Relaxed structures: F-43m CdSe(100) on Fd-3m ZnCr2O4(100)

2 cells of CdSe(100) on 1 of ZnCr2O4(100), with [001] along [011]; the film is strained by −3.5% and −4.6% in the plane and +5.7% along its normal. The learned potential PET-MAD placed the film on the substrate, for up to three pairs of terminations. DFT then relaxed up to 6 Å on each side of the interface, with the rest of the substrate held and the rest of the film rigid, and the same atoms of each slab alone.

The interface (16 Cd, 18 Cr, 36 O, 16 Se and 9 Zn atoms), relaxed in r2SCAN+rVV10:
95
Lattice="5.8641 0 0 -0.0701 5.8637 0 0 0 60.48" pbc="T T F"
O 5.64 0.024 7.607
O 0.963 3.127 7.703
Cr 0.5 1.507 8.011
Zn 0.007 4.417 8.702
O 1.57 1.398 9.765
O 4.154 1.536 9.784
Cr 2.834 2.919 9.935
O 4.186 4.396 9.923
Cr 2.992 0.053 10.007
O 1.605 4.447 10.025
Zn 5.77 1.459 10.939
O 2.877 3.068 11.905
O 2.907 5.735 11.94
Cr 1.42 4.415 11.995
Cr 4.354 4.374 11.973
O 5.822 3.061 12.075
O -0.068 5.73 12.079
Zn 2.916 1.482 13.053
O 1.291 4.415 13.973
O 4.468 4.38 13.973
Cr 0 0 14.072
Cr -0.035 2.932 14.072
O 4.503 1.449 14.172
O 1.326 1.483 14.172
Zn 2.88 4.398 15.115
O 5.845 0.122 16.058
O -0.016 2.809 16.058
Cr 1.448 1.466 16.158
Cr 4.381 1.466 16.158
O 2.913 0.122 16.257
O 2.916 2.809 16.257
Zn -0.052 4.398 17.201
O 1.571 1.449 18.144
O 4.258 1.483 18.144
Cr 2.932 0 18.243
Cr 2.897 2.932 18.243
O 1.536 4.38 18.343
O 4.223 4.415 18.343
Zn -0.018 1.466 19.286
O 2.878 3.054 20.23
O 2.881 5.741 20.23
Cr 1.413 4.398 20.329
Cr 4.346 4.398 20.329
O 5.81 3.054 20.428
O -0.051 5.741 20.428
Zn 2.944 1.466 21.373
O 1.283 4.415 22.301
O 4.473 4.379 22.305
Cr 5.825 2.936 22.428
Cr 5.789 5.862 22.412
O 1.324 1.496 22.492
O 4.511 1.452 22.526
Zn 2.883 4.431 23.437
O 0.016 0.122 24.384
Cr 1.497 1.429 24.404
O 0.009 2.791 24.404
O 2.899 0.152 24.503
Cr 4.356 1.428 24.534
O 2.872 2.807 24.604
Zn 0.176 4.434 25.538
Cr 3.151 3.493 26.413
O 4.601 4.386 26.81
O 1.512 4.214 26.967
Se 4.303 1.426 27.055
Cd 5.785 3.262 28.44
Cd 2.528 5.787 28.373
Se 1.171 1.486 29.952
Se 4.039 4.426 30.086
Cd 5.575 0.06 31.646
Cd 2.592 2.916 31.655
Se 4.093 1.498 33.247
Se 1.126 4.429 33.247
Cd 2.644 0.032 34.879
Cd 5.541 2.964 34.879
Se 1.161 1.498 36.475
Se 4.058 4.429 36.475
Cd 5.576 0.032 38.107
Cd 2.609 2.964 38.107
Se 4.093 1.498 39.703
Se 1.126 4.429 39.703
Cd 2.644 0.032 41.335
Cd 5.541 2.964 41.335
Se 1.161 1.498 42.931
Se 4.058 4.429 42.931
Cd 5.576 0.032 44.563
Cd 2.609 2.964 44.563
Se 4.093 1.498 46.159
Se 1.126 4.429 46.159
Cd 2.656 0.046 47.788
Cd 5.531 2.948 47.787
Se 1.166 1.501 49.396
Se 4.062 4.431 49.391
Cd 2.29 3.299 50.974
Cd -0.021 5.573 50.971
Se 1.095 4.398 52.865

The strained slab of F-43m CdSe(100) alone (16 Cd and 16 Se atoms), relaxed in r2SCAN+rVV10:
32
Lattice="5.8641 0 0 -0.0701 5.8637 0 0 0 40.32" pbc="T T F"
Se 4.142 1.424 7.011
Cd 2.916 0.376 8.909
Cd 5.181 2.66 8.911
Se 1.13 1.515 10.462
Se 4.025 4.439 10.456
Cd 5.581 0.006 12.092
Cd 2.593 2.969 12.097
Se 4.078 1.485 13.691
Se 1.111 4.417 13.691
Cd 2.629 0.02 15.323
Cd 5.526 2.952 15.323
Se 1.146 1.485 16.919
Se 4.043 4.417 16.919
Cd 5.561 0.02 18.551
Cd 2.594 2.952 18.551
Se 4.078 1.485 20.147
Se 1.111 4.417 20.147
Cd 2.629 0.02 21.779
Cd 5.526 2.952 21.779
Se 1.146 1.485 23.375
Se 4.043 4.417 23.375
Cd 5.561 0.02 25.007
Cd 2.594 2.952 25.007
Se 4.078 1.485 26.603
Se 1.111 4.417 26.603
Cd 2.641 0.034 28.232
Cd 5.516 2.936 28.231
Se 1.151 1.489 29.84
Se 4.047 4.419 29.835
Cd 2.275 3.286 31.418
Cd -0.036 5.561 31.415
Se 1.08 4.386 33.309

The interface (16 Cd, 18 Cr, 36 O, 16 Se and 9 Zn atoms), relaxed in r2SCAN+rVV10:
95
Lattice="5.8641 0 0 -0.0701 5.8637 0 0 0 60.48" pbc="T T F"
O 0.386 0.128 7.398
O 2.293 2.94 7.794
Cr 1.266 1.533 7.868
Zn -0.014 4.917 8.874
Cr 2.898 3.001 9.603
O 4.161 1.53 9.728
O 1.526 1.418 9.806
O 4.214 4.498 9.831
Cr 2.959 0.134 10.044
O 1.581 4.51 9.958
Zn 5.731 1.479 10.885
O 2.897 3.095 11.768
Cr 1.427 4.387 11.925
Cr 4.345 4.372 11.925
O 2.903 5.741 11.923
O 5.818 3.069 12.017
O 5.789 5.723 12.015
Zn 2.915 1.546 12.966
O 1.291 4.415 13.908
O 4.468 4.38 13.908
Cr 0 0 14.007
Cr -0.035 2.932 14.007
O 4.503 1.449 14.107
O 1.326 1.483 14.107
Zn 2.88 4.398 15.05
O 5.845 0.122 15.994
O -0.016 2.809 15.994
Cr 1.448 1.466 16.093
Cr 4.381 1.466 16.093
O 2.913 0.122 16.192
O 2.916 2.809 16.192
Zn -0.052 4.398 17.136
O 1.571 1.449 18.079
O 4.258 1.483 18.079
Cr 2.932 0 18.179
Cr 2.897 2.932 18.179
O 1.536 4.38 18.278
O 4.223 4.415 18.278
Zn -0.018 1.466 19.221
O 2.878 3.054 20.165
O 2.881 5.741 20.165
Cr 1.413 4.398 20.264
Cr 4.346 4.398 20.264
O 5.81 3.054 20.364
O -0.051 5.741 20.364
Zn 2.89 1.469 21.309
O 1.287 4.411 22.234
O 4.495 4.371 22.232
O 4.515 1.431 22.439
Cr -0.009 2.917 22.356
Cr -0.058 5.85 22.358
O 1.327 1.45 22.475
Zn 2.892 4.511 23.318
Cr 4.349 1.464 24.342
O -0.013 2.799 24.316
O 2.938 2.818 24.346
O 5.821 0.116 24.368
O 2.973 0.142 24.537
Cr 1.495 1.435 24.498
Zn 5.57 4.371 25.499
Cr 2.547 3.498 26.116
O 1.687 1.935 26.39
O 4.243 3.546 26.697
Se 1.085 4.841 27.478
Cd 1.77 1.275 28.456
Cd 4.833 3.99 28.775
Se 3.381 5.645 30.143
Se 0.52 2.518 30.343
Cd 2.129 4.022 31.821
Cd 4.995 0.946 31.894
Se 3.562 2.501 33.456
Se 0.595 5.433 33.456
Cd 2.112 1.036 35.088
Cd 5.009 3.967 35.088
Se 0.63 2.501 36.684
Se 3.527 5.433 36.684
Cd 5.044 1.036 38.316
Cd 2.077 3.967 38.316
Se 3.562 2.501 39.911
Se 0.595 5.433 39.911
Cd 2.112 1.036 41.544
Cd 5.009 3.967 41.544
Se 0.63 2.501 43.139
Se 3.527 5.433 43.139
Cd 5.044 1.036 44.772
Cd 2.077 3.967 44.772
Se 3.562 2.501 46.368
Se 0.595 5.433 46.368
Cd 2.102 1.019 47.996
Cd 5.022 3.981 47.996
Se 0.634 2.503 49.6
Se 3.531 5.436 49.605
Cd 4.726 1.37 51.182
Cd 2.414 3.644 51.179
Se 3.531 2.469 53.073

The interface (16 Cd, 18 Cr, 36 O, 16 Se and 9 Zn atoms), relaxed in r2SCAN+rVV10:
95
Lattice="5.8641 0 0 -0.0701 5.8637 0 0 0 57.6" pbc="T T F"
O 0.386 0.128 6.9
O 2.293 2.94 7.296
Cr 1.266 1.533 7.37
Zn -0.014 4.917 8.376
Cr 2.898 3.001 9.105
O 4.161 1.53 9.23
O 1.526 1.418 9.308
O 4.214 4.498 9.333
Cr 2.959 0.134 9.546
O 1.581 4.51 9.46
Zn 5.731 1.479 10.387
O 2.897 3.095 11.27
Cr 1.427 4.387 11.427
Cr 4.345 4.372 11.428
O 2.903 5.741 11.425
O 5.818 3.069 11.519
O 5.789 5.723 11.517
Zn 2.915 1.546 12.468
O 1.291 4.415 13.41
O 4.468 4.38 13.41
Cr 0 0 13.51
Cr -0.035 2.932 13.51
O 4.503 1.449 13.609
O 1.326 1.483 13.609
Zn 2.88 4.398 14.552
O 5.845 0.122 15.496
O -0.016 2.809 15.496
Cr 1.448 1.466 15.595
Cr 4.381 1.466 15.595
O 2.913 0.122 15.694
O 2.916 2.809 15.694
Zn -0.052 4.398 16.638
O 1.571 1.449 17.582
O 4.258 1.483 17.582
Cr 2.932 0 17.681
Cr 2.897 2.932 17.681
O 1.536 4.38 17.78
O 4.223 4.415 17.78
Zn -0.018 1.466 18.724
O 2.878 3.054 19.667
O 2.881 5.741 19.667
Cr 1.413 4.398 19.767
Cr 4.346 4.398 19.767
O 5.81 3.054 19.866
O -0.051 5.741 19.866
Zn 2.869 1.463 20.804
O 1.275 4.418 21.744
Cr 0.001 0.005 21.846
Cr 5.828 2.933 21.843
O 4.461 4.385 21.754
O 4.495 1.454 21.922
O 1.303 1.483 21.95
Zn 2.84 4.468 22.91
Cr 4.28 1.472 23.821
O 5.803 2.817 23.797
O 5.79 0.155 23.866
O 2.9 0.204 23.958
Cr 1.453 1.49 23.994
O 2.92 2.853 24.062
Zn 5.288 4.369 24.763
O 1.446 1.793 25.884
Cr 2.727 3.157 26.061
O 4.09 4.289 26.161
Cd 0.159 0.503 27.048
Se 3.961 1.67 27.934
Se 1.346 4.321 27.907
Cd 5.56 3.021 29.503
Cd 2.74 0.028 29.564
Se 1.233 1.565 31.109
Se 4.169 4.487 31.16
Cd 5.662 0.103 32.759
Cd 2.695 3.035 32.759
Se 4.18 1.569 34.355
Se 1.213 4.5 34.355
Cd 2.73 0.103 35.987
Cd 5.628 3.035 35.987
Se 1.248 1.569 37.583
Se 4.145 4.5 37.583
Cd 5.662 0.103 39.216
Cd 2.695 3.035 39.216
Se 4.18 1.569 40.811
Se 1.213 4.5 40.811
Cd 2.73 0.103 42.444
Cd 5.628 3.035 42.444
Se 1.248 1.569 44.039
Se 4.145 4.5 44.039
Cd 5.662 0.103 45.672
Cd 2.695 3.035 45.672
Se 4.164 1.573 47.261
Se 1.217 4.486 47.26
Cd 2.724 0.099 48.906
Cd 5.625 3.029 48.906
Se 0.987 1.304 50.54
Se 4.403 4.762 50.533
Cd 2.693 3.037 50.716

The strained slab of F-43m CdSe(100) alone (16 Cd and 16 Se atoms), relaxed in r2SCAN+rVV10:
32
Lattice="5.8641 0 0 -0.0701 5.8637 0 0 0 38.4" pbc="T T F"
Cd 5.653 0.124 7.691
Se 3.924 1.84 7.862
Se 1.455 4.275 7.856
Cd 2.725 0.122 9.515
Cd 5.625 3.057 9.518
Se 1.234 1.582 11.133
Se 4.148 4.532 11.133
Cd 5.659 0.124 12.752
Cd 2.691 3.056 12.752
Se 4.176 1.59 14.348
Se 1.209 4.522 14.348
Cd 2.726 0.124 15.98
Cd 5.624 3.056 15.98
Se 1.244 1.59 17.576
Se 4.141 4.522 17.576
Cd 5.659 0.124 19.208
Cd 2.691 3.056 19.208
Se 4.176 1.59 20.804
Se 1.209 4.522 20.804
Cd 2.726 0.124 22.436
Cd 5.624 3.056 22.436
Se 1.244 1.59 24.032
Se 4.141 4.522 24.032
Cd 5.659 0.124 25.664
Cd 2.691 3.056 25.664
Se 4.16 1.595 27.253
Se 1.213 4.508 27.252
Cd 2.72 0.121 28.898
Cd 5.62 3.05 28.899
Se 0.983 1.326 30.533
Se 4.399 4.784 30.526
Cd 2.689 3.058 30.709
